Relaxed structures from a DFT study of an N vacancy near the interface of Al2O3 on GaN(0001)

They can include metastable forms and reference structures, such as a clean host or a free molecule. Learned potentials proposed many of the starting structures, and made any amorphous part.

A periodic cell (Al52Ga75H4N74O79, charge +3), relaxed in HSE06:
284
Lattice="11.4785 0 0 -0.4415 11.47 0 -0.3313 -0.3754 23.6772" pbc="T T T"
N 0.774 10.092 0.039
N 8.729 2.466 0.07
N 2.506 4.014 0.07
N 10.913 4.801 0.123
N 6.527 0.178 0.233
N 0.313 1.703 0.199
N 4.739 6.273 0.208
N 6.954 8.525 0.187
N 3.897 9.37 0.185
Ga 7.297 3.72 0.285
N 1.663 7.074 0.255
N 10.012 7.812 0.323
N 9.141 10.892 0.286
Ga 5.128 1.47 0.641
Ga 2.144 2.206 0.685
Ga 4.275 4.487 0.744
Ga 2.529 10.627 0.725
Ga 8.288 0.733 0.819
Ga 10.461 3.028 0.751
Ga 1.207 5.257 0.783
Ga 3.455 7.592 0.825
Ga 0.325 8.37 0.838
Ga 5.652 9.83 0.829
Ga 10.957 11.344 0.791
Ga 9.615 6.008 0.919
Ga 6.478 6.786 0.91
Ga 8.67 9.086 0.903
N 7.789 5.359 0.966
N 5.189 1.474 2.652
N 2.131 2.236 2.668
N 10.516 3.018 2.717
N 4.298 4.543 2.717
N 1.221 5.298 2.734
N 2.539 10.644 2.697
N 10.952 11.408 2.741
N 8.278 0.733 2.761
N 6.447 6.934 2.845
N 3.419 7.596 2.764
N 0.367 8.38 2.77
N 8.715 9.115 2.826
N 5.632 9.925 2.766
N 9.722 6.105 2.85
Ga 7.909 5.83 3.302
Ga 6.5 0.222 3.4
Ga 3.398 0.921 3.354
Ga 0.411 1.704 3.371
Ga 2.494 4.021 3.379
Ga 4.719 6.334 3.429
Ga 1.664 7.083 3.411
Ga 3.861 9.385 3.388
Ga 0.805 10.144 3.416
Ga 9.204 10.871 3.415
Ga 9.03 2.248 3.54
Ga 5.265 3.146 3.477
Ga 10.974 4.789 3.453
Ga 10.11 7.896 3.454
Ga 6.932 8.691 3.473
N 7.847 5.529 5.226
N 6.522 0.209 5.33
N 3.431 0.961 5.301
N 0.352 1.717 5.316
N 5.639 3.245 5.305
N 2.542 4.006 5.323
N 3.867 9.383 5.33
N 9.186 10.915 5.35
N 8.758 2.483 5.362
N 10.957 4.764 5.375
N 4.742 6.314 5.351
N 1.66 7.067 5.35
N 10.066 7.849 5.378
N 6.971 8.632 5.39
N 0.786 10.134 5.351
Ga 7.415 3.779 5.943
Ga -0.081 -0.063 6.021
Ga 8.28 0.669 6.025
Ga 5.184 1.438 6.001
Ga 2.111 2.222 6
Ga 10.555 2.994 6.046
Ga 4.292 4.547 5.983
Ga 1.237 5.295 6.029
Ga 9.621 6.051 5.974
Ga 6.524 6.825 5.957
Ga 3.419 7.603 5.989
Ga 0.354 8.351 6.027
Ga 8.75 9.124 6.023
Ga 5.623 9.892 6.003
Ga 2.543 10.648 6.001
N 8.296 0.686 7.94
N 5.18 1.466 7.915
N 2.101 2.217 7.941
N 7.418 3.76 7.87
N 4.316 4.526 7.891
N 9.607 6.037 7.909
N 6.55 6.826 7.886
N 3.43 7.595 7.919
N 8.771 9.116 7.949
N 5.632 9.902 7.928
N 2.536 10.648 7.933
N -0.071 -0.076 7.96
N 10.529 2.968 7.965
N 1.226 5.279 7.976
N 0.356 8.332 7.96
Ga 5.644 3.252 8.521
Ga 4.776 6.323 8.508
Ga 6.982 8.631 8.534
Ga 6.516 0.214 8.594
Ga 3.42 0.946 8.609
Ga 8.74 2.475 8.554
Ga 2.572 3.99 8.573
Ga 10.91 4.773 8.601
Ga 7.847 5.546 8.568
Ga 1.684 7.076 8.607
Ga 10.071 7.806 8.602
Ga 3.863 9.383 8.57
Ga 0.795 10.101 8.641
Ga 9.205 10.898 8.617
Ga 0.359 1.679 8.661
N 5.641 3.266 10.43
N 4.791 6.332 10.418
N 6.499 0.258 10.523
N 3.401 0.937 10.547
N 8.746 2.477 10.472
N 2.609 3.984 10.517
N 7.821 5.544 10.514
N 10.077 7.766 10.543
N 6.996 8.675 10.455
N 3.858 9.39 10.497
N 9.224 10.904 10.549
N 0.353 1.648 10.636
N 10.884 4.761 10.557
N 1.707 7.042 10.572
N 0.807 10.034 10.593
Ga 1.234 5.229 11.013
Ga 10.481 2.944 11.146
Ga 7.398 3.735 11.058
Ga 4.387 4.567 11.079
Ga 6.52 6.878 11.08
Ga 3.5 7.599 11.101
Ga 8.78 9.121 11.104
Ga 5.642 9.928 11.076
Ga 8.291 0.697 11.184
Ga 5.155 1.529 11.17
Ga 2.13 2.224 11.223
Ga 2.544 10.625 11.227
Ga 9.542 6.034 11.273
Ga 0.346 8.249 11.265
Ga -0.502 11.284 11.322
H 8.349 0.7 12.724
O 1.121 5.032 12.835
O 6.599 7.388 12.839
O 4.801 1.921 12.932
O 7.319 3.363 12.865
O 4.784 4.776 12.918
O 3.9 7.506 12.894
O 9.089 8.971 12.926
O 5.352 9.989 12.886
O 1.822 2.454 13.056
O 10.399 3.003 13.07
O 9.043 6.142 13.12
O -0.235 10.717 13.111
O 2.568 10.841 13.106
O 0.242 7.86 13.164
Al 5.601 3.289 13.725
Al 8.157 7.678 13.661
Al 0.504 3.601 13.784
Al 5.312 8.377 13.81
Al 8.728 2.873 13.865
Al 4.048 6.069 13.916
Al 0.863 6.385 13.928
Al 4.18 10.875 13.934
Al 10.585 9.205 14.069
Al 1.143 11.136 14.324
Al 2.812 2.385 14.535
O 8.667 1.324 14.777
O -0.274 5.232 14.8
O 2.447 6.195 14.763
Al 9.359 5.729 14.881
O 6.98 8.615 14.855
O 5.527 0.456 15.012
O 4.094 3.569 14.964
O 4.262 9.409 14.975
O 8.979 4.015 15.142
O 5.096 6.856 15.071
O 9.665 7.619 15.085
O 3.026 0.745 15.242
O 0.424 0.78 15.203
O 6.652 2.949 15.197
O 0.729 9.622 15.243
O 9.459 10.235 15.231
Al 10.153 0.489 15.385
O 1.33 3.157 15.377
Al 7.02 1.159 15.584
O 7.556 5.944 15.659
Al 7.97 9.635 15.935
Al 6.52 7.316 16.117
Al 7.469 4.207 16.216
Al 4.498 0.822 16.487
Al 2.441 6.481 16.508
Al 0.614 1.967 16.643
Al -0.11 5.029 16.586
O 7.253 11.079 16.556
Al 4.296 3.936 16.669
Al 4.087 9.144 16.657
O 10.337 1.406 16.88
O 9.777 5.813 16.916
O 0.774 6.459 16.909
O 2.605 8.201 16.871
Al 0.999 9.089 16.889
Al 9.641 7.605 16.966
O 7.996 8.271 17.079
O 6.137 1.422 17.204
O 5.886 4.505 17.241
O 3.799 2.353 17.269
O 3.224 5.184 17.429
O 5.35 8.053 17.365
O 10.794 8.87 17.433
O -0.018 3.548 17.532
O 3.977 10.737 17.469
O 8.503 3.801 17.723
Al 9.531 2.432 18.024
Al 7.124 0.335 18.067
O 1.513 1.416 18.171
O 1.561 9.84 18.492
Al 9.102 5.357 18.565
O 8.462 1.165 18.773
Al 3.168 2.272 18.899
Al 5.824 4.638 18.994
O 9.692 7.187 18.984
Al 5.079 7.676 19.07
Al 10.271 9.287 19.091
Al 1.52 -0.049 19.223
O 5.905 10.76 19.263
O -0.641 11.009 19.289
Al 0.271 3.46 19.394
O 2.107 3.671 19.403
Al 2.928 5.306 19.374
O 4.66 6.002 19.408
O 8.687 10.094 19.41
Al 4.08 10.636 19.351
O 10.511 2.195 19.53
O 10.653 4.936 19.492
O 7.471 5.244 19.483
O 1.661 6.62 19.492
O 3.748 8.794 19.469
O 3.38 0.592 19.613
O 4.807 3.32 19.649
Al 9.844 0.471 19.662
Al 1.933 8.426 19.658
Al -0.215 6.657 19.81
Al 7.107 9.652 19.883
O 6.506 8.049 19.981
O 0.093 8.495 20.088
O 1.558 -0.294 21.143
Al 7.598 5.153 21.223
O 0.502 3.627 21.337
O 3.105 5.106 21.317
O 3.968 10.623 21.336
O 9.302 0.606 21.409
O 6.715 2.146 21.387
Al 5.188 2.964 21.442
O 3.404 2.283 21.547
O 2.02 8.637 21.482
Al 3.151 0.45 21.649
O 8.874 3.923 21.595
O 10.764 6.325 21.565
O 5.905 4.793 21.663
O 7.235 9.708 21.665
Al 8.358 2.111 21.827
Al 2.223 3.639 21.833
O 7.979 6.79 21.82
O 4.822 7.629 21.777
O 10.006 9.215 21.783
Al 0.458 9.57 21.757
Al 10.577 4.548 21.898
Al 6.61 8.03 21.921
Al 4.506 5.891 22.02
Al 3.65 8.999 21.992
Al 8.758 10.445 22.134
Al 9.603 7.491 22.174
H 6.222 -0.241 22.891
H -0.032 1.305 22.857
H 1.335 6.742 22.914
N 3.069 0.517 23.648
N 5.192 2.859 23.648

A periodic cell (Al52Ga75H4N74O79, charge +3), relaxed in HSE06:
284
Lattice="11.4785 0 0 -0.4415 11.47 0 -0.3313 -0.3754 23.6772" pbc="T T T"
N 5.504 3.226 0.017
N 0.783 10.085 0.028
N 8.773 2.447 0.072
Ga 7.303 3.678 0.051
N 2.511 4.009 0.076
N 10.947 4.79 0.104
N 7.845 5.476 0.061
N 6.535 0.179 0.234
N 0.332 1.689 0.193
N 4.736 6.27 0.171
N 1.681 7.067 0.246
N 6.958 8.543 0.151
N 3.902 9.371 0.175
N 10.031 7.818 0.285
N 9.15 10.886 0.27
Ga 5.13 1.46 0.648
Ga 2.155 2.198 0.68
Ga 10.487 3.022 0.737
Ga 4.277 4.492 0.738
Ga 6.538 6.738 0.74
Ga 2.532 10.619 0.713
Ga 8.302 0.73 0.807
Ga 1.214 5.255 0.776
Ga 9.569 5.988 0.762
Ga 3.473 7.588 0.805
Ga 0.334 8.355 0.807
Ga 5.661 9.823 0.806
Ga 10.964 11.332 0.776
Ga 8.679 9.076 0.857
N 5.186 1.432 2.659
N 2.133 2.212 2.667
N 10.522 2.986 2.709
N 4.287 4.516 2.715
N 1.207 5.28 2.73
N 9.623 6.013 2.736
N 6.513 6.795 2.722
N 3.44 7.567 2.749
N 0.364 8.337 2.749
N 2.535 10.613 2.69
N 10.952 11.379 2.731
N 8.282 0.697 2.754
N 8.717 9.076 2.792
N 5.638 9.878 2.751
Ga 6.506 0.184 3.39
Ga 3.394 0.891 3.351
Ga 0.414 1.675 3.363
Ga 2.484 3.999 3.372
Ga 10.95 4.763 3.414
Ga 4.745 6.296 3.387
Ga 1.677 7.056 3.396
Ga 10.103 7.843 3.39
Ga 6.936 8.63 3.409
Ga 3.861 9.358 3.374
Ga 0.799 10.11 3.401
Ga 9.205 10.835 3.397
Ga 9.037 2.21 3.529
Ga 5.254 3.112 3.465
Ga 7.936 5.895 3.508
N 6.524 0.183 5.321
N 3.429 0.94 5.297
N 0.35 1.697 5.31
N 5.643 3.227 5.294
N 2.542 3.987 5.316
N 10.947 4.751 5.348
N 7.854 5.529 5.332
N 4.759 6.297 5.32
N 1.664 7.046 5.336
N 10.064 7.806 5.33
N 6.967 8.588 5.34
N 3.867 9.362 5.318
N 0.784 10.11 5.337
N 9.185 10.884 5.334
N 8.756 2.464 5.351
Ga -0.082 -0.085 6.01
Ga 8.282 0.644 6.015
Ga 5.184 1.415 5.993
Ga 2.11 2.203 5.997
Ga 10.554 2.978 6.036
Ga 7.412 3.74 5.96
Ga 4.294 4.531 5.97
Ga 1.235 5.274 6.014
Ga 9.651 6.035 6.018
Ga 6.502 6.822 6
Ga 3.422 7.581 5.971
Ga 0.352 8.328 6.004
Ga 8.749 9.09 5.992
Ga 5.627 9.865 5.98
Ga 2.542 10.626 5.992
N -0.071 -0.091 7.95
N 8.297 0.67 7.93
N 5.18 1.452 7.906
N 2.1 2.203 7.937
N 7.419 3.742 7.879
N 4.316 4.514 7.881
N 9.613 6.024 7.932
N 6.543 6.817 7.909
N 3.429 7.577 7.904
N 0.35 8.316 7.941
N 8.769 9.094 7.923
N 5.636 9.883 7.909
N 2.536 10.633 7.925
N 10.527 2.955 7.958
N 1.222 5.263 7.964
Ga 5.64 3.238 8.522
Ga 4.766 6.308 8.516
Ga 6.984 8.624 8.539
Ga 6.514 0.199 8.584
Ga 3.42 0.932 8.606
Ga 8.742 2.456 8.559
Ga 2.571 3.978 8.569
Ga 10.915 4.754 8.612
Ga 7.846 5.53 8.578
Ga 1.68 7.062 8.596
Ga 10.073 7.798 8.609
Ga 3.864 9.367 8.559
Ga 0.795 10.085 8.631
Ga 9.205 10.878 8.603
Ga 0.358 1.665 8.658
N 5.64 3.26 10.428
N 4.786 6.323 10.421
N 6.495 0.25 10.512
N 3.401 0.932 10.544
N 8.745 2.463 10.476
N 2.605 3.978 10.514
N 7.819 5.535 10.52
N 10.075 7.76 10.545
N 6.996 8.669 10.454
N 3.857 9.38 10.486
N 9.223 10.89 10.534
N 0.352 1.64 10.635
N 10.883 4.749 10.563
N 1.702 7.034 10.563
N 0.807 10.023 10.582
Ga 1.232 5.222 11.02
Ga 7.398 3.724 11.064
Ga 4.384 4.558 11.084
Ga 6.516 6.871 11.084
Ga 3.494 7.592 11.1
Ga 8.778 9.114 11.108
Ga 5.638 9.921 11.073
Ga 8.288 0.679 11.182
Ga 5.154 1.525 11.173
Ga 2.13 2.218 11.229
Ga 10.48 2.933 11.156
Ga 2.543 10.618 11.221
Ga 9.54 6.027 11.282
Ga 0.345 8.242 11.267
Ga -0.504 11.275 11.313
H 8.337 0.654 12.72
O 1.105 5.037 12.842
O 6.597 7.393 12.837
O 4.805 1.943 12.93
O 7.323 3.372 12.875
O 4.78 4.783 12.915
O 3.892 7.504 12.891
O 9.087 8.969 12.928
O 5.342 9.988 12.879
O 1.828 2.467 13.061
O 10.394 3.012 13.079
O 9.037 6.14 13.125
O -0.237 10.721 13.101
O 2.564 10.846 13.097
O 0.236 7.863 13.164
Al 5.602 3.308 13.737
Al 8.152 7.68 13.669
Al 0.5 3.605 13.795
Al 5.304 8.377 13.81
Al 8.727 2.897 13.885
Al 4.036 6.068 13.922
Al 0.846 6.388 13.94
Al 4.174 10.879 13.932
Al 10.582 9.214 14.071
Al 1.136 11.152 14.317
Al 2.818 2.411 14.55
O 8.659 1.334 14.763
O -0.289 5.241 14.817
O 2.433 6.203 14.763
Al 9.344 5.736 14.894
O 6.973 8.622 14.855
O 5.528 0.467 14.999
O 4.105 3.602 14.98
O 4.253 9.414 14.969
O 5.091 6.859 15.063
O 9.653 7.618 15.094
O 0.408 0.79 15.192
O 3.025 0.756 15.231
O 6.651 2.979 15.215
O 8.984 4.019 15.179
O 0.718 9.637 15.236
O 9.45 10.239 15.224
Al 10.138 0.494 15.385
O 1.328 3.16 15.381
Al 7.018 1.175 15.576
O 7.546 5.95 15.65
Al 7.964 9.641 15.938
Al 6.51 7.321 16.118
Al 7.471 4.226 16.262
Al 4.5 0.833 16.476
Al 2.424 6.483 16.509
Al 0.603 1.969 16.637
Al -0.154 5.042 16.611
O 7.262 11.098 16.554
Al 4.34 3.961 16.697
Al 4.071 9.15 16.652
O 10.322 1.403 16.883
O 0.761 6.451 16.924
O 2.585 8.209 16.859
Al 0.987 9.108 16.884
O 9.745 5.824 16.966
Al 9.626 7.608 16.985
O 7.982 8.277 17.084
O 6.138 1.436 17.19
O 3.808 2.367 17.25
O 5.915 4.534 17.321
O 3.238 5.206 17.421
O 5.333 8.059 17.351
O 10.787 8.875 17.432
O -0.054 3.541 17.525
O 3.975 10.749 17.454
O 8.494 3.826 17.769
Al 9.55 2.466 18.027
Al 7.137 0.367 18.058
O 1.515 1.423 18.151
O 1.564 9.86 18.476
Al 9.074 5.368 18.666
O 8.46 1.203 18.784
Al 3.185 2.285 18.881
O 9.7 7.218 19.017
Al 5.875 4.656 19.109
Al 5.066 7.685 19.056
Al 10.266 9.283 19.096
Al 1.521 -0.034 19.212
Al 2.921 5.322 19.35
Al 4.081 10.657 19.334
O 5.901 10.811 19.256
O -0.634 11.008 19.281
Al 0.289 3.46 19.386
O 2.118 3.682 19.358
O 4.647 6.016 19.422
O 3.748 8.82 19.449
O 8.683 10.119 19.373
O 10.535 2.192 19.523
O 10.69 4.951 19.498
O 1.675 6.646 19.472
Al 9.855 0.477 19.633
O 3.381 0.608 19.604
O 4.822 3.279 19.634
Al 1.942 8.449 19.643
O 7.511 5.215 19.661
Al -0.19 6.672 19.805
O 6.486 8.1 19.947
Al 7.102 9.691 19.856
O 0.112 8.513 20.081
O 1.564 -0.275 21.136
O 0.531 3.604 21.32
O 3.052 5.124 21.3
O 3.979 10.644 21.329
O 9.327 0.612 21.386
Al 5.164 2.999 21.424
Al 7.596 5.153 21.513
O 2.033 8.658 21.47
Al 3.155 0.459 21.643
O 3.41 2.294 21.553
O 6.768 2.305 21.558
O 8.974 3.89 21.559
O 5.796 4.797 21.561
O 10.805 6.34 21.565
O 7.229 9.759 21.637
O 8.014 6.91 21.726
Al 0.468 9.586 21.739
Al 8.46 2.139 21.809
Al 2.227 3.643 21.846
O 4.824 7.651 21.757
O 10.023 9.253 21.751
Al 10.623 4.551 21.868
Al 6.622 8.07 21.871
Al 4.462 5.916 21.969
Al 3.659 9.018 21.981
Al 9.627 7.523 22.125
Al 8.763 10.461 22.116
H 6.229 -0.245 22.892
H -0.008 1.292 22.85
H 1.349 6.724 22.904
N 3.075 0.51 23.646

A periodic cell (Al52Ga75H4N74O79, charge +2, net moment 1 μB), relaxed in HSE06:
284
Lattice="11.4785 0 0 -0.4415 11.47 0 -0.3313 -0.3754 23.6772" pbc="T T T"
N 5.534 3.23 0.001
N 0.786 10.089 0.036
N 8.75 2.456 0.082
N 2.518 4.009 0.08
N 10.947 4.791 0.112
N 7.853 5.499 0.068
N 6.533 0.176 0.236
N 0.327 1.694 0.197
Ga 7.319 3.715 0.233
N 4.742 6.269 0.172
N 6.96 8.55 0.156
N 3.902 9.37 0.182
N 1.68 7.067 0.252
N 10.035 7.827 0.293
N 9.149 10.895 0.277
Ga 5.14 1.466 0.664
Ga 2.152 2.198 0.695
Ga 4.288 4.487 0.747
Ga 2.537 10.625 0.73
Ga 8.294 0.731 0.829
Ga 10.479 3.023 0.753
Ga 1.219 5.251 0.788
Ga 9.579 6 0.788
Ga 6.539 6.751 0.764
Ga 3.474 7.584 0.812
Ga 0.337 8.36 0.824
Ga 5.662 9.825 0.819
Ga 10.963 11.338 0.789
Ga 8.681 9.085 0.874
N 5.193 1.446 2.665
N 2.117 2.211 2.673
N 10.498 2.988 2.715
N 4.311 4.503 2.717
N 1.222 5.271 2.737
N 9.614 6.011 2.749
N 6.526 6.78 2.733
N 2.541 10.625 2.702
N 10.951 11.382 2.736
N 8.28 0.713 2.766
N 3.44 7.566 2.753
N 0.356 8.335 2.762
N 8.719 9.094 2.802
N 5.647 9.864 2.759
Ga 6.507 0.182 3.385
Ga 3.41 0.922 3.353
Ga 0.375 1.689 3.367
Ga 5.471 3.171 3.411
Ga 2.521 3.986 3.373
Ga 10.952 4.76 3.407
Ga 4.753 6.289 3.38
Ga 1.675 7.053 3.398
Ga 10.075 7.83 3.397
Ga 6.952 8.598 3.415
Ga 3.865 9.361 3.377
Ga 0.797 10.115 3.405
Ga 9.193 10.871 3.403
Ga 8.861 2.374 3.467
Ga 7.888 5.675 3.451
N 6.522 0.184 5.321
N 3.428 0.941 5.302
N 0.349 1.698 5.316
N 5.647 3.228 5.305
N 2.543 3.987 5.32
N 10.947 4.752 5.346
N 7.853 5.523 5.337
N 4.76 6.295 5.319
N 1.665 7.046 5.34
N 10.064 7.809 5.338
N 6.968 8.589 5.347
N 3.868 9.361 5.322
N 0.784 10.111 5.342
N 9.185 10.886 5.342
N 8.749 2.469 5.355
Ga -0.084 -0.082 6.006
Ga 8.286 0.66 5.998
Ga 5.185 1.428 5.978
Ga 2.109 2.203 5.991
Ga 10.538 2.973 6.017
Ga 7.411 3.74 5.973
Ga 4.303 4.519 5.956
Ga 1.232 5.27 6.006
Ga 9.637 6.033 6.001
Ga 6.515 6.813 5.984
Ga 3.427 7.577 5.967
Ga 0.35 8.327 5.999
Ga 8.749 9.093 5.989
Ga 5.631 9.868 5.975
Ga 2.543 10.629 5.987
N 8.297 0.671 7.927
N 5.179 1.453 7.904
N 2.1 2.203 7.938
N 7.418 3.742 7.9
N 4.317 4.514 7.879
N 9.613 6.024 7.928
N 6.544 6.816 7.906
N 3.429 7.577 7.904
N 0.351 8.316 7.942
N 8.769 9.094 7.926
N 5.636 9.884 7.91
N 2.536 10.632 7.925
N -0.071 -0.092 7.951
N 10.525 2.955 7.953
N 1.222 5.263 7.963
Ga 5.638 3.237 8.52
Ga 4.768 6.306 8.508
Ga 6.983 8.622 8.532
Ga 6.514 0.202 8.575
Ga 3.422 0.933 8.599
Ga 0.356 1.668 8.649
Ga 8.742 2.455 8.556
Ga 2.572 3.979 8.561
Ga 10.913 4.753 8.601
Ga 7.847 5.532 8.575
Ga 1.68 7.06 8.59
Ga 10.072 7.795 8.601
Ga 3.865 9.367 8.553
Ga 0.794 10.086 8.626
Ga 9.202 10.88 8.596
N 5.638 3.259 10.433
N 4.786 6.323 10.419
N 6.493 0.251 10.51
N 3.402 0.931 10.543
N 8.746 2.461 10.48
N 2.605 3.979 10.511
N 7.819 5.536 10.523
N 10.075 7.758 10.544
N 6.995 8.67 10.453
N 3.857 9.379 10.484
N 9.223 10.89 10.533
N 0.351 1.64 10.633
N 10.882 4.749 10.561
N 1.703 7.033 10.563
N 0.807 10.023 10.582
Ga 1.231 5.221 11.015
Ga 7.397 3.723 11.06
Ga 4.382 4.559 11.08
Ga 6.516 6.873 11.08
Ga 3.495 7.591 11.095
Ga 8.779 9.114 11.103
Ga 5.637 9.923 11.069
Ga 8.287 0.678 11.18
Ga 5.153 1.524 11.172
Ga 2.129 2.218 11.22
Ga 10.48 2.933 11.153
Ga 2.543 10.617 11.217
Ga 9.54 6.026 11.279
Ga 0.345 8.241 11.262
Ga -0.504 11.274 11.308
H 8.333 0.65 12.718
O 1.104 5.036 12.841
O 6.596 7.393 12.837
O 4.803 1.94 12.936
O 7.322 3.372 12.875
O 4.777 4.782 12.917
O 3.892 7.506 12.89
O 9.086 8.968 12.926
O 5.34 9.991 12.879
O 1.833 2.465 13.056
O 10.397 3.01 13.081
O 9.039 6.141 13.129
O -0.237 10.718 13.1
O 2.564 10.843 13.097
O 0.235 7.861 13.164
Al 5.604 3.307 13.739
Al 8.152 7.68 13.667
Al 0.507 3.601 13.793
Al 5.304 8.38 13.808
Al 8.728 2.899 13.885
Al 4.037 6.07 13.92
Al 0.846 6.386 13.94
Al 4.174 10.884 13.934
Al 10.581 9.212 14.069
Al 1.138 11.146 14.314
Al 2.829 2.406 14.541
O 8.662 1.335 14.762
O -0.287 5.24 14.821
O 2.435 6.203 14.762
Al 9.344 5.738 14.9
O 6.975 8.623 14.855
O 5.534 0.467 15.004
O 4.111 3.599 14.985
O 4.256 9.417 14.972
O 5.091 6.862 15.063
O 9.652 7.621 15.099
O 0.417 0.787 15.19
O 3.035 0.752 15.226
O 6.654 2.978 15.218
O 8.981 4.022 15.178
O 0.718 9.633 15.237
O 9.452 10.243 15.222
Al 10.145 0.497 15.38
O 1.34 3.155 15.374
Al 7.023 1.174 15.58
O 7.542 5.949 15.657
Al 7.968 9.641 15.938
Al 6.51 7.324 16.119
Al 7.47 4.225 16.268
Al 4.503 0.834 16.482
Al 2.427 6.486 16.509
Al 0.615 1.973 16.637
Al -0.153 5.051 16.617
O 7.263 11.096 16.553
Al 4.342 3.959 16.705
Al 4.073 9.153 16.656
O 10.331 1.418 16.869
O 0.76 6.467 16.914
O 2.589 8.211 16.856
Al 0.986 9.101 16.887
O 9.744 5.825 16.965
Al 9.625 7.609 16.997
O 7.981 8.279 17.084
O 6.144 1.435 17.195
O 3.811 2.365 17.257
O 5.918 4.529 17.333
O 3.237 5.208 17.42
O 5.333 8.059 17.353
O 10.782 8.883 17.435
O -0.037 3.548 17.521
O 3.976 10.751 17.458
O 8.5 3.823 17.769
Al 9.557 2.463 18.025
Al 7.142 0.365 18.063
O 1.52 1.419 18.147
O 1.56 9.857 18.478
Al 9.072 5.365 18.671
O 8.476 1.194 18.77
Al 3.209 2.295 18.901
O 9.699 7.217 19.011
Al 5.875 4.652 19.129
Al 5.068 7.686 19.061
Al 10.271 9.293 19.104
Al 1.527 -0.03 19.214
Al 4.085 10.656 19.344
O 5.905 10.804 19.254
O -0.631 11.015 19.291
Al 0.293 3.466 19.388
O 2.118 3.683 19.359
Al 2.925 5.321 19.36
O 4.648 6.017 19.422
O 3.746 8.818 19.445
O 8.686 10.12 19.378
O 10.544 2.195 19.517
O 10.691 4.953 19.487
O 1.672 6.645 19.472
O 3.385 0.607 19.606
O 4.801 3.286 19.638
Al 1.94 8.448 19.649
Al 9.858 0.486 19.651
O 7.516 5.213 19.669
Al -0.196 6.67 19.812
Al 7.107 9.691 19.865
O 6.488 8.101 19.95
O 0.109 8.509 20.086
O 1.57 -0.277 21.14
O 0.531 3.614 21.322
O 3.053 5.127 21.302
O 3.977 10.636 21.33
O 9.323 0.621 21.398
O 6.741 2.195 21.44
Al 5.188 2.972 21.441
Al 7.597 5.148 21.537
O 2.033 8.656 21.473
O 3.411 2.292 21.557
O 8.959 3.877 21.57
O 5.803 4.78 21.554
O 10.79 6.332 21.565
O 7.234 9.758 21.641
Al 3.159 0.459 21.658
O 8.013 6.911 21.731
Al 8.403 2.131 21.828
O 4.825 7.646 21.758
O 10.024 9.257 21.756
Al 0.471 9.589 21.754
Al 2.231 3.644 21.855
Al 10.612 4.539 21.886
Al 6.623 8.071 21.883
Al 4.471 5.905 21.976
Al 3.659 9.012 21.993
Al 9.625 7.525 22.137
Al 8.763 10.468 22.127
H 6.23 -0.241 22.894
H -0.018 1.299 22.855
H 1.345 6.723 22.911
N 3.081 0.514 23.653
